Relaxed surfaces of Y2Cu2Mg (P4/mbm)

Miller indices refer to the conventional cell with roughly a = 7.6 Å, c = 3.7 Å. A slab's termination, or an adsorbate's site, needn't be the most stable one. Unless it was free, the lattice is the bulk crystal's, which may come from another functional.

A (001) slab (12 Cu, 6 Mg and 12 Y atoms, net moment 1.2 μB), relaxed in r2SCAN with the first 10 atoms held:
30
Lattice="7.6249 0 0 0 7.6249 0 0 0 24.5738" pbc="T T F"
Mg 0 0 11.36
Cu 4.735 0.923 11.36
Cu 0.923 2.889 11.36
Mg 3.812 3.812 11.36
Cu 6.702 4.735 11.36
Cu 2.889 6.702 11.36
Y 2.507 1.306 13.214
Y 6.319 2.507 13.214
Y 1.306 5.118 13.214
Y 5.118 6.319 13.214
Mg 0 0 7.615
Mg 3.812 3.812 7.615
Cu 4.713 0.901 7.71
Cu 0.901 2.912 7.71
Cu 6.724 4.713 7.71
Cu 2.912 6.724 7.71
Y 2.498 1.315 9.523
Y 6.31 2.498 9.523
Y 1.315 5.127 9.523
Y 5.127 6.31 9.523
Mg 0 0 15.025
Mg 3.812 3.812 15.025
Cu 4.744 0.932 15.116
Cu 0.932 2.88 15.116
Cu 6.693 4.744 15.116
Cu 2.88 6.693 15.116
Y 2.506 1.306 16.798
Y 6.319 2.506 16.798
Y 1.306 5.118 16.798
Y 5.118 6.319 16.798

A (201) slab (16 Cu, 8 Mg and 16 Y atoms, net moment 2.4 μB), relaxed in r2SCAN:
40
Lattice="7.6249 0 0 0 10.6387 0 0 0 24.5633" pbc="T T F"
Cu 4.843 3.198 7.87
Cu 6.594 8.517 7.87
Y 5.07 0.342 8.006
Y 6.368 5.661 8.006
Mg 7.612 2.545 8.382
Mg 3.826 7.865 8.382
Y 2.487 4.809 8.783
Y 1.326 10.128 8.783
Cu 2.847 1.969 8.86
Cu 0.966 7.289 8.86
Cu 6.703 0.49 10.27
Cu 4.734 5.81 10.27
Y 5.09 2.927 10.569
Y 6.347 8.246 10.569
Mg 7.618 5.137 10.947
Mg 3.82 10.457 10.947
Y 1.341 2.074 11.378
Y 2.472 7.393 11.378
Cu 2.899 4.523 11.578
Cu 0.913 9.843 11.578
Cu 6.711 3.092 12.985
Cu 4.726 8.411 12.985
Y 6.284 0.222 13.186
Y 5.153 5.541 13.186
Mg 3.805 2.478 13.617
Mg 0.007 7.797 13.617
Y 1.278 4.689 13.994
Y 2.535 10.008 13.994
Cu 0.922 1.806 14.294
Cu 2.891 7.125 14.294
Cu 4.778 0.326 15.703
Cu 6.659 5.646 15.703
Y 6.299 2.807 15.781
Y 5.138 8.126 15.781
Mg 3.799 5.07 16.182
Mg 0.013 10.389 16.182
Y 2.555 1.954 16.557
Y 1.257 7.274 16.557
Cu 1.03 4.417 16.693
Cu 2.782 9.737 16.693

A (110) slab (8 Cu, 4 Mg and 8 Y atoms, net moment 0.5 μB), relaxed in r2SCAN:
20
Lattice="3.7095 0 0 0 10.7832 0 0 0 26.0832" pbc="T T F"
Mg 0 0.06 7.915
Y 1.855 8.025 8.694
Cu 0 2.464 9.083
Y 1.855 4.554 10.143
Cu 0 6.777 10.355
Cu 0 9.397 10.361
Y 1.855 0.875 10.577
Cu 0 2.83 11.597
Y 1.855 8.146 12.219
Mg 0 5.397 12.847
Mg 0 0.006 13.237
Y 1.855 2.755 13.864
Cu 0 8.222 14.486
Y 1.855 6.266 15.507
Cu 0 1.385 15.728
Cu 0 4.006 15.722
Y 1.855 9.945 15.94
Cu 0 7.855 17.001
Y 1.855 2.633 17.389
Mg 0 5.451 18.168

A (211) slab (20 Cu, 10 Mg and 20 Y atoms, net moment 1.4 μB), relaxed in r2SCAN with the first 17 atoms held:
50
Lattice="8.4793 0 0 -3.2457 10.1315 0 0 0 27.0268" pbc="T T F"
Y 3.791 1.59 11.45
Y -0.18 5 11.381
Mg 0.183 8.361 11.416
Cu 0.975 2.334 11.72
Y 3.248 7.002 11.846
Cu 2.781 9.888 11.759
Mg 5.234 4.393 12.671
Y 7.219 1.784 13.496
Cu 1.013 6.452 13.622
Cu 4.441 9.03 13.583
Mg 1.805 0.426 13.926
Y -1.803 7.196 13.892
Y 2.168 3.787 13.96
Cu -0.647 4.531 14.23
Cu 4.404 1.953 14.27
Y 1.625 9.198 14.356
Mg 3.611 6.59 15.181
Mg 5.241 10.011 7.941
Y -1.219 7.492 8.642
Cu -0.7 4.636 8.728
Cu 4.292 1.96 8.79
Y 1.484 2.76 8.957
Mg 1.863 6.122 8.965
Y 2.121 9.433 9.041
Cu 2.58 0.125 9.131
Cu 4.388 7.656 9.189
Y 4.902 4.784 9.402
Mg 6.881 2.135 10.022
Y -2.853 9.691 11.035
Cu 2.649 4.234 11.074
Cu 6.054 6.813 11.053
Y 5.572 3.991 15.972
Cu 6.069 1.118 16.116
Cu -0.609 8.662 16.162
Mg 0.165 2.65 16.44
Y 5.05 9.392 16.366
Y 0.567 6.012 16.468
Cu 2.751 4.152 16.801
Cu 6.213 6.772 16.826
Y 3.265 1.283 16.867
Mg 2.011 8.787 17.717
Y 3.916 6.204 18.446
Cu 0.884 0.771 18.542
Cu 4.518 3.439 18.552
Y 6.618 1.526 18.836
Mg -1.455 4.874 18.871
Y -1.066 8.329 18.898
Cu 4.55 9.01 19.014
Cu 1.039 6.262 19.125
Y 1.681 3.39 19.26

A (210) slab (24 Cu, 12 Mg and 24 Y atoms, net moment 2.6 μB), relaxed in r2SCAN:
60
Lattice="3.7095 0 0 0 34.0995 0 0 0 25.6231" pbc="T T F"
Y 1.855 17.48 7.811
Mg 0 20.503 7.879
Y 1.855 0.285 8.022
Y 1.855 13.629 8.455
Y 1.855 30.573 8.486
Cu 0 11.415 9.041
Cu 0 15.72 9.018
Cu 0 28.343 9.008
Cu 0 32.639 9.161
Mg 0 8.638 9.449
Mg 0 25.548 9.4
Cu 0 5.779 9.84
Cu 0 18.256 9.792
Cu 0 22.596 9.754
Cu 0 1.105 9.943
Y 1.855 3.316 10.371
Y 1.855 20.398 10.56
Y 1.855 10.975 11.15
Y 1.855 27.895 11.118
Mg 0 13.719 11.178
Y 1.855 16.466 11.185
Mg 0 30.64 11.189
Y 1.855 33.408 11.337
Y 1.855 6.876 11.697
Y 1.855 23.848 11.659
Cu 0 4.677 12.112
Cu 0 9.066 12.343
Cu 0 21.735 12.292
Cu 0 26.017 12.327
Mg 0 1.705 12.812
Mg 0 18.755 12.812
Cu 0 11.493 13.296
Cu 0 15.775 13.331
Cu 0 28.443 13.28
Cu 0 32.833 13.511
Y 1.855 30.634 13.926
Y 1.855 13.661 13.964
Y 1.855 4.101 14.286
Mg 0 6.869 14.434
Y 1.855 21.043 14.438
Mg 0 23.79 14.445
Y 1.855 9.614 14.506
Y 1.855 26.534 14.473
Y 1.855 17.112 15.063
Y 1.855 0.094 15.252
Cu 0 2.305 15.68
Cu 0 19.253 15.831
Cu 0 31.731 15.783
Cu 0 14.913 15.87
Mg 0 11.961 16.223
Mg 0 28.872 16.174
Cu 0 4.871 16.462
Cu 0 9.167 16.616
Cu 0 21.789 16.605
Cu 0 26.094 16.582
Y 1.855 6.936 17.137
Y 1.855 23.88 17.168
Y 1.855 3.125 17.601
Mg 0 17.006 17.744
Y 1.855 20.029 17.812

A (310) slab (20 Cu, 10 Mg and 20 Y atoms, net moment 0.3 μB), relaxed in r2SCAN:
50
Lattice="3.7095 0 0 0 24.112 0 0 0 26.1885" pbc="T T F"
Cu 0 21.684 7.814
Y 1.855 13.708 7.997
Y 1.855 9.867 8.15
Mg 0 4.873 8.346
Mg 0 16.664 8.3
Cu 0 2.087 8.375
Cu 0 7.62 8.451
Y 1.855 23.8 8.586
Y 1.855 19.634 8.694
Cu 0 11.829 9.019
Cu 0 14.28 10.025
Y 1.855 2.883 10.378
Cu 0 0.647 10.49
Y 1.855 6.862 10.452
Cu 0 18.598 10.531
Mg 0 21.74 10.56
Mg 0 9.607 10.876
Y 1.855 16.331 10.997
Y 1.855 12.353 11.254
Cu 0 4.865 11.434
Y 1.855 19.756 12.515
Y 1.855 23.767 12.499
Cu 0 7.153 12.649
Cu 0 17.526 12.904
Mg 0 2.411 13.094
Mg 0 14.467 13.094
Cu 0 11.408 13.284
Cu 0 21.781 13.54
Y 1.855 5.167 13.689
Y 1.855 9.179 13.674
Cu 0 24.069 14.754
Y 1.855 16.582 14.934
Y 1.855 12.603 15.192
Mg 0 19.328 15.312
Mg 0 7.194 15.628
Cu 0 4.175 15.699
Cu 0 10.336 15.657
Y 1.855 22.072 15.737
Y 1.855 1.939 15.811
Cu 0 14.655 16.163
Cu 0 17.105 17.169
Y 1.855 9.3 17.495
Y 1.855 5.134 17.603
Cu 0 21.314 17.737
Cu 0 2.736 17.813
Mg 0 24.061 17.842
Mg 0 12.27 17.888
Y 1.855 19.068 18.038
Y 1.855 15.226 18.192
Cu 0 7.25 18.375

A (101) slab (16 Cu, 8 Mg and 16 Y atoms, net moment 1.2 μB), relaxed in r2SCAN with the first 14 atoms held:
40
Lattice="7.6249 0 0 0 8.4793 0 0 0 28.4755" pbc="T T F"
Y 6.319 6.311 11.961
Y 2.507 5.231 12.486
Cu 6.702 0.647 12.654
Mg 3.812 8.297 13.057
Cu 0.923 7.467 13.461
Y 5.118 2.883 13.629
Y 1.306 1.803 14.154
Cu 4.735 5.698 14.321
Mg 0 4.869 14.725
Cu 2.889 4.039 15.129
Y 6.319 7.934 15.296
Y 2.507 6.854 15.822
Cu 6.702 2.27 15.989
Mg 3.812 1.44 16.393
Cu 4.866 2.149 7.84
Mg 7.57 1.297 8.146
Cu 2.908 0.748 8.524
Y 6.335 4.543 8.778
Y 2.516 3.512 9.249
Cu 6.682 7.424 9.362
Mg 3.802 6.676 9.646
Cu 0.93 5.845 10.046
Y 5.109 1.235 10.363
Y 1.345 0.157 10.841
Cu 4.726 4.063 10.981
Mg 0.012 3.23 11.443
Cu 2.881 2.433 11.821
Cu 0.911 0.62 16.802
Y 5.126 4.514 16.956
Y 1.273 3.454 17.466
Cu 4.725 7.371 17.67
Mg 7.62 6.517 17.981
Cu 2.87 5.711 18.516
Y 6.319 1.088 18.614
Y 2.463 -0.001 19.082
Cu 6.638 3.862 19.385
Mg 3.782 3.138 19.679
Cu 1.025 2.39 19.973
Y 5.134 6.146 20.099
Y 1.234 5.118 20.61

A (111) slab (32 Cu, 16 Mg and 32 Y atoms, net moment 3 μB), relaxed in r2SCAN:
80
Lattice="8.4793 0 0 -3.2457 16.6452 0 0 0 27.5243" pbc="T T F"
Cu 4.422 1.437 7.89
Cu -0.369 16.205 7.883
Y 1.566 2.209 8.295
Y -0.184 10.621 8.307
Cu -0.676 4.071 8.553
Cu -2.358 12.392 8.564
Mg 6.87 1.292 9.163
Mg 1.852 5.448 9.242
Mg 5.284 9.61 9.24
Mg 0.238 13.826 9.159
Y 4.89 3.976 9.289
Y -1.224 6.885 9.311
Y 3.287 12.35 9.306
Y -2.769 15.248 9.281
Cu 4.403 6.839 9.9
Cu 2.795 15.174 9.865
Y 3.815 0.347 10.33
Y 2.196 8.67 10.288
Cu 1.046 11.304 10.649
Cu 0.972 1.017 10.735
Cu 2.619 3.009 10.74
Cu -0.608 9.286 10.652
Y -0.226 3.662 11.188
Y -1.817 11.992 11.19
Cu 6.058 5.473 11.433
Cu 4.437 13.821 11.411
Y 3.281 5.424 12.227
Y 5.612 8.238 12.226
Y 1.625 13.728 12.203
Y 3.956 16.572 12.206
Mg 5.224 2.682 12.3
Mg 0.193 6.838 12.254
Mg 3.602 10.98 12.251
Mg -1.448 15.174 12.296
Cu 2.777 8.191 13.037
Cu 1.147 16.521 13.099
Y 2.165 1.724 13.305
Y 0.527 10.03 13.25
Cu 7.828 2.317 13.748
Cu 1.03 4.36 13.746
Cu 6.192 10.648 13.779
Cu -0.606 12.69 13.776
Y 5.057 13.283 14.22
Y 6.695 4.977 14.274
Cu 2.829 15.131 14.425
Cu 4.444 6.817 14.488
Mg 1.998 12.326 15.225
Mg -3.056 16.478 15.228
Y 5.596 1.279 15.322
Mg 3.62 4.028 15.273
Y 1.61 6.769 15.298
Mg -1.451 8.169 15.27
Y 3.941 9.584 15.298
Y 0.02 15.08 15.318
Cu 2.784 1.186 16.114
Cu 1.164 9.534 16.092
Y 0.56 3.015 16.335
Y -1.032 11.346 16.337
Cu 4.603 11.998 16.784
Cu -2.23 13.99 16.789
Cu 6.176 3.703 16.875
Cu -0.65 5.721 16.873
Y 5.026 6.337 17.236
Y 3.407 14.661 17.194
Cu 2.818 8.168 17.625
Cu 1.181 16.479 17.659
Y 3.934 2.658 18.218
Y -0.033 8.123 18.213
Y 2.331 11.032 18.236
Y -1.734 16.405 18.243
Mg 1.938 5.398 18.285
Mg 5.369 9.56 18.282
Mg 6.983 1.181 18.365
Mg 0.352 13.716 18.361
Cu 1.1 2.615 18.961
Cu -0.581 10.936 18.971
Y 7.406 4.386 19.217
Y 5.656 12.798 19.23
Cu 2.799 13.571 19.635
Cu 4.345 15.447 19.642

A (221) slab (20 Cu, 10 Mg and 20 Y atoms, net moment 1.2 μB), relaxed in r2SCAN with the first 19 atoms held:
50
Lattice="10.6387 0 0 5.1738 9.2959 0 0 0 25.5511" pbc="T T F"
Mg 0.146 0.086 10.956
Cu 4.803 1.211 10.956
Mg 8.052 4.733 10.956
Cu 11.3 8.256 10.956
Y 7.694 1.396 11.359
Y 2.375 2.381 12.046
Cu 3.394 5.122 12.012
Y 11.142 5.565 12.046
Cu 10.123 2.824 12.08
Y 5.823 6.55 12.733
Mg 5.465 3.213 13.136
Cu 8.713 6.735 13.136
Mg 13.371 7.861 13.136
Cu 7.39 8.986 13.136
Y 10.281 9.171 13.54
Y 10.426 0.861 14.227
Cu 11.446 3.602 14.192
Y 8.555 4.044 14.227
Cu 7.536 1.303 14.261
Y 7.5 5.422 7.833
Cu 8.539 8.147 7.842
Y 5.653 8.564 7.833
Cu 4.625 5.846 7.876
Y 5.885 0.332 8.467
Mg 2.754 1.604 8.844
Mg 10.647 6.274 8.844
Cu 8.752 0.545 8.871
Cu 7.465 2.735 8.871
Y 10.295 2.925 9.264
Cu 12.726 4.355 9.806
Y 4.981 3.881 9.932
Cu 5.987 6.647 9.855
Y 13.72 7.113 9.932
Y 8.408 8.07 10.552
Y 3.218 5.019 14.859
Mg 2.847 1.638 15.393
Cu 6.102 5.211 15.353
Mg 10.723 6.339 15.393
Cu 4.788 7.445 15.353
Y 7.642 7.619 15.671
Y 5.954 2.525 16.297
Y 13.007 8.622 16.297
Cu 10.104 9.067 16.265
Cu 8.843 2.072 16.441
Y 11.221 3.469 16.976
Cu 3.436 3.688 17.242
Cu 12.8 5.857 17.242
Mg 0.195 0.194 17.314
Mg 8.17 4.724 17.314
Y 4.987 6.059 17.731

A (211) slab (40 Cu, 20 Mg and 40 Y atoms, net moment 2.7 μB), relaxed in r2SCAN:
100
Lattice="10.6387 0 0 5.1738 16.1502 0 0 0 27.8522" pbc="T T F"
Mg 10.507 0.017 7.934
Y 10.206 7.035 8.62
Cu 7.272 7.3 8.727
Y 12.681 14.998 8.662
Cu 9.799 15.4 8.711
Cu 3.152 3.416 8.823
Cu 5.72 11.443 8.827
Y 7.335 13.892 8.943
Y 10.9 3.172 9.038
Mg 7.839 4.5 8.957
Y 4.684 5.912 8.95
Y 13.497 11.191 9.029
Mg 10.422 12.507 9.004
Cu 4.489 13.615 9.127
Cu 8.535 1.553 9.181
Cu 1.856 5.513 9.335
Cu 11.037 9.736 9.329
Y 5.656 1.961 9.384
Y 8.205 9.997 9.45
Mg 2.514 0.877 9.974
Mg 5.158 8.982 10.137
Cu 5.797 4.301 11.01
Y 12.709 7.894 11
Y 15.27 15.9 11.023
Cu 7.232 0.235 11.055
Cu 9.826 8.278 11.092
Cu 8.391 12.344 11.076
Y 7.384 6.766 11.387
Y 9.994 14.842 11.368
Y 2.954 3.967 11.483
Mg 10.478 5.378 11.453
Y 5.498 12.069 11.478
Mg 13.053 13.387 11.465
Cu 11.132 2.428 11.734
Cu 4.493 6.447 11.681
Cu 7.106 14.498 11.683
Y 8.26 2.848 11.819
Cu 13.71 10.515 11.753
Y 10.834 10.91 11.914
Mg 5.216 1.762 12.669
Mg 7.757 9.847 12.727
Y 2.088 0.667 13.437
Y 4.66 8.744 13.487
Cu 9.831 1.098 13.565
Cu 8.438 5.146 13.61
Cu 12.412 9.173 13.578
Cu 11.012 13.22 13.646
Y 5.544 4.851 13.916
Mg 2.441 6.226 13.926
Y 9.977 7.601 13.936
Mg 5.028 14.301 13.926
Y 12.588 15.651 13.894
Y 8.107 12.951 13.958
Cu 7.083 7.305 14.243
Cu 9.684 15.382 14.206
Cu 3.11 3.278 14.274
Cu 5.691 11.354 14.288
Y 10.862 3.707 14.366
Y 13.434 11.784 14.416
Mg 7.764 2.605 15.126
Mg 10.305 10.69 15.183
Y 4.688 1.542 15.938
Y 7.261 9.603 16.033
Cu 1.811 1.937 16.099
Cu 4.389 10.023 16.118
Cu 11.029 6.005 16.171
Cu 13.59 14.104 16.169
Y 10.023 0.383 16.374
Mg 5.043 7.074 16.399
Y 12.567 8.485 16.37
Mg 7.642 15.215 16.387
Y 8.137 5.686 16.465
Y 10.702 13.76 16.485
Cu 7.13 0.108 16.777
Cu 5.695 4.174 16.76
Cu 9.724 8.151 16.842
Cu 8.289 12.217 16.797
Y 5.425 12.702 16.83
Y 2.813 4.558 16.852
Mg 10.363 3.47 17.715
Mg 13.007 11.575 17.878
Y 7.317 2.455 18.402
Cu 4.484 2.716 18.523
Cu 3.027 6.939 18.518
Y 9.865 10.491 18.468
Cu 6.986 10.898 18.671
Cu 5.568 14.987 18.725
Y 2.025 1.26 18.823
Y 4.622 9.279 18.814
Mg 10.274 16.095 18.848
Y 10.837 6.54 18.902
Mg 7.683 7.952 18.895
Y 13.36 14.71 18.909
Cu 9.802 1.009 19.025
Cu 12.369 9.036 19.029
Cu 8.25 5.152 19.125
Cu 10.896 13.202 19.141
Y 5.316 5.417 19.233
Y 8.014 13.605 19.19
Mg 5.015 12.435 19.918
